Relaxed structures: amorphous Si73B27 oxynitride with 53% N

A learned potential made each cell by melting and quenching, and DFT then relaxed it at 0 K.

A cell of the glass, with its volume free (B11N31O28Si29), relaxed in r2SCAN+rVV10:
99
Lattice="10.4774 0 0 0 10.4774 0 0 0 10.4774" pbc="T T T"
Si 2.512 2.969 0.047
N 9.055 1.868 0.088
N 1.319 1.746 0.23
O 5.534 2.621 0.184
B 7.066 5.255 0.208
O 4.314 8.686 0.43
N 8.016 9.329 0.378
O 4.159 0.743 0.475
O 7.872 4.224 0.624
N 10.239 6.042 0.631
N 7.453 6.516 0.758
Si 10.426 2.203 1.092
O 3.541 3.371 1.195
B 0.67 4.965 1.244
Si 3.708 7.368 1.24
B 4.909 3.09 1.392
O 10.442 3.754 1.405
O 2.417 10.026 1.583
Si 8.948 6.347 1.666
B 8.385 9.098 1.761
Si 3.78 0.502 2.05
O 5.735 4.051 2.127
N 2.275 7.722 2.149
N 4.823 6.741 2.299
N 8.828 7.922 2.338
O 5.121 1.879 2.445
O 7.811 2.286 2.499
N 1.351 5.333 2.509
B 1.962 9.094 2.458
N 10.389 1.376 2.575
O 8.267 10.128 2.759
B 1.681 6.69 2.915
O 2.727 1.435 2.972
Si 6.361 2.85 3.01
O 4.605 9.857 2.956
Si 8.821 1.206 3.079
B 5.828 6.805 3.085
N 9.187 5.697 3.355
Si 1.278 0.896 3.522
N 1.271 9.615 3.671
Si 0.333 5.366 3.916
Si 8.555 7.219 3.891
N 6.806 6.969 4.073
N 1.08 6.903 4.24
Si 5.025 9.896 4.534
Si 8.284 9.786 4.63
N 6.635 2.976 4.678
N 8.705 0.931 4.751
Si 0.763 8.449 4.875
N 9.356 8.468 4.934
N 6.688 9.506 4.934
N 4.533 0.972 4.993
N 1.339 1.781 5
O 0.534 4.345 5.168
N 4.58 8.401 5.346
Si 3.039 1.667 5.535
Si 6.246 7.893 5.451
Si 7.899 2.179 5.624
Si 5.409 2.266 5.686
Si 0.388 2.9 5.936
N 3.909 3.159 5.993
O 9.233 2.906 6.196
O 3.819 6.114 6.224
N 1.811 8.557 6.297
Si 3.412 7.717 6.391
N 6.673 1.584 6.661
N 7.093 7.272 6.728
N 2.882 0.708 6.917
Si 3.998 4.626 6.934
O 1.055 2.682 7.431
O 5.5 4.346 7.533
Si 2.402 9.664 7.578
B 7.915 7.159 7.705
N 3.61 8.46 7.997
Si 2.142 1.625 8.113
O 2.911 4.83 8.106
Si 6.916 1.439 8.304
O 8.18 0.402 8.599
B 6.309 4.158 8.627
N 7.263 3.061 8.746
O 0.908 6.331 8.768
N 1.683 0.12 8.857
N 8.639 7.12 8.888
O 5.637 0.835 9.106
O 3.117 2.519 9.076
O 9.511 4.416 9.102
Si 2.313 5.673 9.333
O 6.059 7.943 9.275
Si 9.928 5.981 9.426
Si 4.406 7.972 9.44
O 6.258 5.153 9.582
Si 8.494 3.35 9.873
Si 8.864 0.201 10.074
B 1.062 0.42 10.083
N 3.49 6.599 10.111
Si 7.452 7.821 10.1
B 5.109 1.404 10.246
O 1.742 4.495 10.407
O 10.389 10.181 10.41

A cell of the glass, with its volume free (B11N33O29Si31), relaxed in r2SCAN+rVV10:
104
Lattice="10.9028 0 0 0 10.9028 0 0 0 10.9028" pbc="T T T"
O 0.016 3.825 0.175
N 0.925 7.833 0.189
N 0.395 1.399 0.303
Si 7.965 5.691 0.423
Si 7.958 1.256 0.471
Si 5.432 7.439 0.461
Si 10.531 7.056 0.806
O 7.311 9.559 0.848
O 2.1 10.351 0.983
N 7.026 7.001 1.119
N 9.156 0.42 1.411
O 9.528 8.334 1.444
O 7.216 2.217 1.54
Si 10.201 4.292 1.592
N 8.509 4.65 1.62
O 4.404 8.004 1.555
Si 7.844 8.35 1.752
N 10.888 5.835 1.897
Si 10.749 1.331 2.005
Si 8.144 3.208 2.428
Si 9.574 9.998 2.382
N 9.909 2.819 2.49
Si 1.988 10.833 2.571
N 1.717 1.628 2.651
O 2.034 7.32 2.733
O 1.859 4.41 2.802
Si 3.435 8.205 2.834
N 0.196 10.601 2.817
Si 1.244 5.898 3.005
N 8.215 9.181 3.234
N 3.416 9.993 3.237
Si 2.437 2.972 3.335
O 4.082 3.335 3.339
O 7.198 3.361 3.717
O 5.876 0.896 3.815
O 4.082 7.341 4.06
O 0.415 5.815 4.412
Si 4.848 10.636 4.369
Si 6.488 2.212 4.609
Si 7.434 8.853 4.744
N 5.729 9.17 4.76
O 2.483 2.902 5.016
Si 4.005 3.523 4.992
N 7.857 7.177 5.164
B 0.456 6.691 5.421
Si 4.32 8.208 5.394
O 7.714 1.876 5.602
O 5.351 2.858 5.567
O 3.942 4.956 5.731
O 1.701 7.196 5.731
B 9.02 7.816 5.797
N 2.953 9.224 5.786
N 4.377 0.263 5.933
N 8.652 9.24 6.079
N 10.263 7.234 6.167
B 1.82 8.503 6.159
B 3.151 10.539 6.322
B 7.06 6.856 6.361
O 6.456 5.636 6.485
N 4.467 7.316 6.832
O 0.44 3.494 6.876
Si 4.854 5.666 6.862
N 0.848 9.055 7.065
N 6.842 0.021 7.227
Si 7.679 1.5 7.168
B 10.818 7.974 7.294
B 5.293 10.894 7.281
N 2.274 0.165 7.379
N 6.781 7.912 7.381
O 9.323 1.639 7.499
B 5.383 8.249 7.494
Si 7.645 9.427 7.477
Si 10.125 2.975 7.814
O 4.947 9.506 7.767
B 1.307 10.14 7.912
N 2.915 3.049 8.138
Si 1.419 3.778 8.17
N 4.765 0.987 8.287
N 7.022 2.587 8.341
Si 3.122 1.288 8.371
N 4.614 4.956 8.38
N 9.315 4.339 8.498
N 10.565 7.463 8.586
B 4.078 3.671 8.724
O 0.935 5.189 8.835
O 0.404 2.621 9.069
Si 10.247 5.756 9.113
O 7.969 9.458 9.12
Si 5.798 1.787 9.334
Si 8.004 3.564 9.342
N 0.899 10.061 9.328
Si 0.495 8.468 9.696
O 2.652 1.067 9.896
N 4.855 3.166 9.901
Si 5.442 4.81 9.896
N 7.12 4.823 10.112
O 5.63 8.609 10.218
Si 6.789 9.803 10.23
N 6.647 0.624 10.364
O 8.675 2.431 10.377
B 0.209 2.595 10.53
Si 1.493 0.228 10.61
N 9.457 6.236 10.59
O 4.862 6.03 10.806

A cell of the glass, with its volume free (B11N31O28Si29), relaxed in r2SCAN+rVV10:
99
Lattice="10.6074 0 0 0 10.6074 0 0 0 10.6074" pbc="T T T"
Si 6.387 0.849 0.126
N 0.979 9.897 0.142
B 10.519 4.311 0.188
N 7.335 4.409 0.185
Si 0.779 8.304 0.351
Si 3.325 1.239 0.528
B 8.209 3.359 0.497
B 5.909 4.388 0.601
Si 2.32 5.971 0.552
O 7.555 2.062 0.796
N 7.776 6.965 0.783
N 2.289 7.674 0.847
N 9.559 3.445 0.899
N 0.808 5.203 0.994
B 7.236 5.653 1.009
O 3.482 5.368 1.448
N 3.635 10.352 1.367
O 4.734 7.709 1.506
N 10.334 7.765 1.573
N 6.764 0.156 1.695
N 6.03 5.318 1.726
Si 3.394 8.67 1.673
B 7.907 1.039 1.821
N 3.157 1.957 2.149
Si 8.752 7.568 2.094
Si 4.671 6.219 2.165
Si 0.206 6.239 2.252
B 3.663 0.673 2.533
Si 9.808 2.691 2.46
N 9.067 1.062 2.647
O 0.758 2.673 2.633
N 9.2 6.01 2.785
N 8.257 8.961 3.002
Si 6.731 9.758 3.124
Si 2.164 2.701 3.425
N 2.925 8.752 3.39
O 0.333 9.564 3.413
O 9.065 3.67 3.541
N 1.317 6.637 3.501
B 8.674 4.997 3.604
O 5.501 8.823 3.56
Si 9.438 10.132 3.604
O 4.214 6.21 3.708
O 4.146 0.453 3.761
O 2.553 4.231 3.821
Si 1.354 8.37 3.899
Si 2.699 5.787 4.188
Si 4.156 9.499 4.26
O 6.735 0.134 4.459
O 7.761 5.391 4.534
N 1.807 1.988 4.933
O 9.202 10.215 5.221
O 1.266 8.438 5.519
O 7.308 3.123 5.775
O 2.743 6.249 5.75
N 4.462 9.758 5.904
Si 6.086 10.446 5.932
Si 7.769 4.653 5.956
B 1.304 2.268 6.087
O 9.197 7.756 6.219
Si 8.757 9.312 6.518
Si 1.862 7.351 6.574
O 6.087 1.188 6.835
N 9.292 4.735 6.772
O 6.632 5.421 6.816
N 7.06 9.396 6.87
Si 7.055 2.439 7.218
Si 9.545 6.462 7.188
N 0.9 2.519 7.425
N 0.661 6.444 7.352
Si 3.601 9.701 7.402
O 2.778 8.3 7.545
O 2.64 0.386 7.724
B 5.858 4.869 7.8
O 9.371 10.073 7.835
N 8.651 2.239 7.914
Si 9.947 3.473 7.888
N 6.084 3.45 8.206
O 3.502 2.864 8.334
Si 2.238 1.824 8.402
N 4.85 5.652 8.384
Si 6.434 9.566 8.478
O 4.821 9.731 8.478
N 8.732 6.655 8.612
Si 8.843 0.734 8.782
B 3.667 5.679 8.852
Si 0.808 5.938 8.959
N 7.198 0.271 9.335
Si 4.846 2.921 9.251
N 10.549 4.421 9.322
O 6.652 8.288 9.443
N 2.449 5.667 9.468
O 0.421 7.311 9.729
Si 7.83 7.266 9.728
N 9.836 1.086 10.029
O 2.175 1.653 10.047
N 4.877 1.483 10.283
B 0.098 0.182 10.408
O 4.839 3.94 10.551

A cell of the glass, with its volume free (B11N33O29Si31), relaxed in r2SCAN+rVV10:
104
Lattice="10.8436 0 0 0 10.8436 0 0 0 10.8436" pbc="T T T"
N 10.667 5.78 0.011
Si 8.332 3.424 0.129
O 7.525 2.065 0.175
O 5.901 5.633 0.161
N 3.793 9.577 0.271
Si 7.43 0.434 0.429
O 3.428 5.203 0.491
Si 9.092 6.11 0.539
O 1.853 7.607 0.476
Si 0.35 4.251 0.601
N 5.93 0.025 1.105
Si 4.679 5.837 1.223
Si 3.077 8.413 1.168
N 8.159 4.715 1.259
O 8.696 0.067 1.421
O 4.266 7.356 1.618
O 9.189 7.233 1.656
O 0.421 4.494 2.219
O 2.344 9.158 2.426
N 5.26 4.931 2.558
Si 7.008 5.095 2.598
B 8.249 7.602 2.567
Si 5.775 0.503 2.736
N 7.152 6.771 2.968
Si 8.515 10.379 2.953
N 5.909 2.15 3.096
O 1.924 6.729 3.126
O 8.453 8.794 3.109
Si 1.214 5.3 3.425
O 4.511 10.621 3.43
O 7.122 0.026 3.549
B 6.645 2.97 3.743
N 2.63 4.388 3.663
Si 2.01 8.25 3.701
O 9.737 10.779 3.935
Si 4.283 4.871 4.045
N 7.337 4.148 4.083
N 0.519 8.482 4.402
Si 6.395 7.129 4.517
N 2.517 1.16 4.588
Si 2.698 2.945 4.632
Si 3.526 10.532 4.698
N 0.164 5.598 4.829
N 4.826 6.409 4.775
N 3.182 8.714 4.879
Si 10.446 9.8 5.034
O 4.244 3.509 5.089
B 1.216 1.356 5.234
N 6.597 8.718 5.226
N 1 2.814 5.264
Si 10.762 7.289 5.498
N 7.657 6.483 5.578
Si 7.832 4.806 5.652
N 0.57 0.167 5.848
N 9.503 8.552 5.849
Si 0.077 4.162 5.916
Si 3.881 7.423 5.881
Si 7.942 8.061 6.208
N 4.352 10.676 6.163
Si 5.6 9.547 6.35
N 9.25 4.099 6.413
O 2.917 6.276 6.512
O 6.907 4.251 6.895
N 0.528 7.166 7.102
N 4.815 8.186 7.131
B 1.229 10.684 7.068
O 1.016 4.509 7.213
O 6.523 10.668 7.292
B 6.353 1.291 7.431
N 7.606 1.88 7.54
Si 1.67 5.958 7.517
N 5.059 1.883 7.619
Si 3.895 0.522 7.691
N 2.195 0.767 7.738
Si 8.156 3.483 7.688
O 0.97 9.513 7.704
N 7.466 8.395 7.839
B 8.819 1.221 8.006
B 0.494 8.293 8.027
N 9.227 10.786 8.155
B 4.556 2.987 8.271
Si 5.911 7.749 8.363
Si 7.831 9.963 8.446
O 9.479 2.491 8.51
O 6.101 6.138 8.47
N 3.862 3.816 8.954
B 1.619 0.887 9.096
N 2.048 5.993 9.174
N 4.314 10.695 9.188
O 0.634 1.764 9.335
O 0.201 8.036 9.343
O 7.696 4.145 9.429
B 10.398 2.459 9.588
Si 6.893 5.648 9.761
O 5.604 8.312 9.831
Si 2.826 4.644 9.948
N 7.108 10.354 9.9
O 1.989 0.096 10.127
O 8.168 6.577 10.126
B 3.246 10.393 10.119
Si 0.973 6.892 10.199
Si 5.401 9.912 10.429
O 1.655 3.74 10.661
N 10.004 3.153 10.792

A cell of the glass, with its volume free (B11N31O28Si29), relaxed in r2SCAN+rVV10:
99
Lattice="10.7699 0 0 0 10.7699 0 0 0 10.7699" pbc="T T T"
Si 0.07 8.962 0.029
Si 7.481 1.309 0.147
B 8.765 6.399 0.344
N 3.594 0.375 0.513
Si 8.179 4.049 0.568
O 0.524 7.525 0.581
O 6.666 4.59 0.748
O 8.377 0.16 0.807
Si 1.277 6.278 1.147
O 5.054 6.725 1.116
O 3.302 8.617 1.072
N 10.705 1.528 1.218
O 6.534 1.92 1.312
N 2.255 3.487 1.302
N 8.471 7.105 1.382
O 10.49 9.58 1.516
Si 9.706 0.17 1.749
O 0.168 5.355 1.844
Si 5.832 5.468 1.791
B 3.544 0.733 1.947
Si 3.843 7.403 1.98
Si 1.177 2.32 2.127
O 8.799 3.949 2.065
N 2.606 6.239 2.242
O 4.67 4.461 2.322
B 5.997 1.495 2.462
Si 3.054 4.557 2.485
N 4.79 0.667 2.651
N 2.334 1.132 2.708
Si 10.082 4.505 2.916
Si 8.304 6.825 3.009
N 6.642 6.184 3.169
O 9.171 0.086 3.28
O 0.294 3.213 3.254
N 4.544 7.715 3.577
N 6.203 1.964 3.824
B 4.861 1.368 3.913
N 9.354 5.682 3.947
B 5.712 6.902 3.945
O 2.79 4.076 4.031
N 8.713 8.081 4.148
B 2.516 1.118 4.164
Si 9.046 9.742 4.474
N 3.756 1.641 4.726
B 6.406 3.071 4.712
O 1.541 0.721 4.982
O 5.858 9.655 4.958
Si 4.688 8.539 5.094
Si 3.68 3.302 5.182
N 5.284 3.86 5.226
Si 9.39 6.844 5.219
O 10.505 9.642 5.206
O 5.798 7.14 5.387
O 7.454 3.326 5.625
N 7.995 10.485 5.663
Si 0.515 0.053 6.023
O 0.021 6.914 6.01
B 6.608 10.28 5.955
N 10.053 1.168 6.389
O 8.254 6.781 6.422
B 8.655 0.707 6.462
N 3.812 8.875 6.478
Si 6.246 3.872 6.666
N 3.136 3.333 6.771
Si 6.707 6.82 6.813
O 1.61 5.146 7.094
N 5.943 10.606 7.239
O 6.335 5.349 7.341
Si 0.776 6.493 7.381
N 1.275 10.211 7.44
N 8.072 1.41 7.573
B 2.457 4.25 7.635
Si 2.523 9.036 7.677
Si 9.647 2.025 7.83
O 6.108 7.98 7.756
Si 5.018 9.248 7.779
N 5.694 2.765 7.854
O 1.805 7.607 7.863
O 9.589 3.668 7.984
Si 6.497 1.223 8.127
Si 3.969 2.771 8.184
O 10.517 6.089 8.547
N 3.75 1.305 8.883
Si 0.319 10.35 8.946
N 2.936 3.924 9.005
N 3.768 9.233 8.967
N 10.556 1.264 9.077
Si 10.041 4.699 9.187
N 9.895 9.274 9.458
O 6.531 0.824 9.715
B 3.744 1.07 10.144
N 0.302 3.693 10.147
N 1.464 9.817 10.177
N 8.86 5.285 10.31
Si 1.956 4.09 10.415
Si 10.273 2.197 10.471
N 8.536 2.6 10.512
O 1.945 5.696 10.554
Si 3.065 9.608 10.55

A cell of the glass, with its volume free (B11N33O29Si31), relaxed in r2SCAN+rVV10:
104
Lattice="10.778 0 0 0 10.778 0 0 0 10.778" pbc="T T T"
Si 6.766 2.472 0.13
N 4.025 0.09 0.182
N 1.651 0.939 0.159
Si 2.348 2.588 0.414
N 1.591 4.154 0.622
O 3.334 6.299 0.612
N 10.162 5.137 0.747
N 8.192 3.16 0.828
Si 8.495 4.86 0.763
O 9.902 1.116 0.954
Si 4.867 5.932 1.02
O 5.781 2.034 1.32
B 0.325 4.28 1.347
Si 4.459 1.092 1.537
O 4.824 4.426 1.626
N 3.274 2.35 1.838
Si 9.353 2.354 1.828
O 7.984 5.652 2.085
O 5.577 6.675 2.262
N 3.853 8.702 2.325
N 10.582 3.412 2.474
Si 4.049 3.626 2.809
N 4.872 0.164 2.876
B 4.861 9.466 2.965
O 8.58 1.716 3.058
O 10.291 6.911 3.054
Si 2.633 8.546 3.337
Si 8.85 6.206 3.357
N 0.933 9.176 3.385
Si 6.083 7.111 3.71
O 3.389 4.759 3.815
O 4.938 2.732 3.852
B 10.26 3.851 3.887
N 5.836 8.819 3.852
O 8.521 10.024 4.004
O 9.337 4.843 4.139
N 7.783 7.31 4.071
Si 0.449 7.682 4.119
B 1.369 10.281 4.14
Si 5.184 1.162 4.197
Si 8.229 0.821 4.312
N 2.134 7.18 4.271
O 2.797 10.153 4.289
Si 7.415 8.955 4.541
O 6.674 0.904 4.659
O 0.811 0.461 4.932
Si 2.822 5.757 5.026
O 5.639 6.16 4.988
N 10.75 3.219 5.152
O 1.473 5.016 5.487
O 10.354 7.669 5.516
N 4.314 0.739 5.636
B 3.326 10.5 5.581
N 8.835 1.548 5.675
B 9.702 2.639 5.945
B 0.976 3.854 5.986
O 7.214 9.312 6.122
Si 0.999 0.022 6.509
N 3.693 6.044 6.557
Si 5.418 6.162 6.634
N 2.523 9.898 6.595
N 10.373 10.027 6.903
Si 10.196 8.329 6.981
Si 4.799 1.543 7.101
Si 8.056 1.887 7.182
N 6.382 2.321 7.209
N 9.316 3.073 7.307
N 4.208 3.154 7.347
N 1.318 3.378 7.339
O 6.079 7.444 7.416
B 5.619 3.568 7.482
Si 7.075 8.704 7.64
N 6.096 4.948 7.714
O 1.472 0.864 7.845
B 3.14 6.225 7.944
O 0.636 7.855 7.911
N 8.78 8.497 8.036
Si 2.72 10.549 8.182
N 4.254 0.468 8.322
N 8.29 0.581 8.252
Si 10.644 3.378 8.292
Si 2.812 3.586 8.251
Si 9.439 10.144 8.309
O 3.063 7.494 8.46
O 10.615 4.924 8.774
N 2.831 5.181 8.877
N 6.452 9.731 8.908
B 7.215 0.186 9.093
Si 1.678 8.021 9.167
Si 6.683 5.202 9.386
O 10.624 2.364 9.571
N 2.265 9.631 9.57
O 2.943 2.747 9.667
O 10.289 10.383 9.675
Si 5.192 10.769 9.68
O 6.348 3.668 9.893
N 6.557 1.007 10.029
N 8.304 5.63 9.974
Si 10.173 5.867 9.99
N 0.939 6.83 10.219
Si 0.029 0.967 10.407
O 5.718 6.07 10.411
Si 2.178 5.582 10.485
B 2.594 10.668 10.624
